Relaxed structures: Nb(110) on SrF2(111) (fluorite structure)

The metal film is strained to fit the substrate, and the learned potential PET-MAD placed it. DFT then relaxed the substrate's upper half and the film's two nearest planes, with the rest of the film rigid.

The substrate's slab alone (48 F and 24 Sr atoms), relaxed in r2SCAN+rVV10:
72
Lattice="8.1506 0 0 0 14.1172 0 0 0 28.9406" pbc="T T F"
F 0.007 2.352 5.5
F 4.082 2.352 5.5
F 2.044 5.881 5.5
F 6.12 5.881 5.5
F 0.007 9.411 5.5
F 4.082 9.411 5.5
F 2.044 12.94 5.5
F 6.12 12.94 5.5
Sr 2.042 1.176 6.324
Sr 6.117 1.176 6.324
Sr 0.004 4.706 6.324
Sr 4.08 4.706 6.324
Sr 2.042 8.235 6.324
Sr 6.117 8.235 6.324
Sr 0.004 11.764 6.324
Sr 4.08 11.764 6.324
F 0.005 0.001 7.173
F 4.081 0.001 7.173
F 2.043 3.53 7.173
F 6.118 3.53 7.173
F 0.005 7.059 7.173
F 4.081 7.059 7.173
F 2.043 10.589 7.173
F 6.118 10.589 7.173
F 2.039 1.176 8.812
F 6.115 1.176 8.812
F 0.002 4.705 8.812
F 4.077 4.705 8.812
F 2.039 8.234 8.812
F 6.115 8.234 8.812
F 0.002 11.764 8.812
F 4.077 11.764 8.812
Sr 0 0 9.663
Sr 4.075 0 9.663
Sr 2.038 3.529 9.663
Sr 6.113 3.529 9.663
Sr 0 7.059 9.663
Sr 4.075 7.059 9.663
Sr 2.038 10.588 9.663
Sr 6.113 10.588 9.663
F 0.001 2.353 10.514
F 4.077 2.353 10.514
F 2.039 5.882 10.514
F 6.114 5.882 10.514
F 0.001 9.411 10.514
F 4.077 9.411 10.514
F 2.039 12.941 10.514
F 6.114 12.941 10.514
F 2.039 3.525 12.153
F 6.114 3.525 12.153
F 0.002 7.055 12.153
F 4.077 7.055 12.153
F 2.039 10.584 12.153
F 6.114 10.584 12.153
F 0.002 14.113 12.153
F 4.077 14.113 12.153
Sr -0.001 2.35 13.002
Sr 4.075 2.35 13.002
Sr 2.037 5.88 13.002
Sr 6.112 5.88 13.002
Sr -0.001 9.409 13.002
Sr 4.075 9.409 13.002
Sr 2.037 12.938 13.002
Sr 6.112 12.938 13.002
F 2.038 1.174 13.824
F 6.113 1.174 13.824
F 0 4.703 13.824
F 4.075 4.703 13.824
F 2.038 8.232 13.824
F 6.113 8.232 13.824
F 0 11.762 13.824
F 4.075 11.762 13.824

The strained film alone (60 Nb atoms), relaxed in r2SCAN+rVV10:
60
Lattice="8.1506 0 0 0 14.1172 0 0 0 28.9406" pbc="T T F"
Nb 1.589 0.81 16.196
Nb 4.306 1.751 16.196
Nb 7.023 2.692 16.196
Nb 1.589 3.633 16.196
Nb 4.306 4.575 16.196
Nb 7.023 5.516 16.196
Nb 1.589 6.457 16.196
Nb 4.306 7.398 16.196
Nb 7.023 8.339 16.196
Nb 1.589 9.28 16.196
Nb 4.306 10.221 16.196
Nb 7.023 11.163 16.196
Nb 1.589 12.104 16.196
Nb 4.306 13.045 16.196
Nb 7.023 13.986 16.196
Nb 5.664 0.812 18.433
Nb 0.231 1.753 18.433
Nb 2.947 2.694 18.433
Nb 5.664 3.635 18.433
Nb 0.231 4.576 18.433
Nb 2.947 5.517 18.433
Nb 5.664 6.459 18.433
Nb 0.231 7.4 18.433
Nb 2.947 8.341 18.433
Nb 5.664 9.282 18.433
Nb 0.231 10.223 18.433
Nb 2.947 11.164 18.433
Nb 5.664 12.105 18.433
Nb 0.231 13.047 18.433
Nb 2.948 13.988 18.433
Nb 1.589 0.813 20.77
Nb 4.306 1.754 20.77
Nb 7.023 2.696 20.77
Nb 1.589 3.637 20.77
Nb 4.306 4.578 20.77
Nb 7.023 5.519 20.77
Nb 1.589 6.46 20.77
Nb 4.306 7.401 20.77
Nb 7.023 8.342 20.77
Nb 1.589 9.284 20.77
Nb 4.306 10.225 20.77
Nb 7.023 11.166 20.77
Nb 1.589 12.107 20.77
Nb 4.306 13.048 20.77
Nb 7.023 13.989 20.77
Nb 5.665 0.813 23.1
Nb 0.231 1.754 23.1
Nb 2.948 2.696 23.1
Nb 5.665 3.637 23.1
Nb 0.231 4.578 23.1
Nb 2.948 5.519 23.1
Nb 5.665 6.46 23.1
Nb 0.231 7.401 23.1
Nb 2.948 8.343 23.1
Nb 5.665 9.284 23.1
Nb 0.231 10.225 23.1
Nb 2.948 11.166 23.1
Nb 5.665 12.107 23.1
Nb 0.231 13.048 23.1
Nb 2.948 13.989 23.1
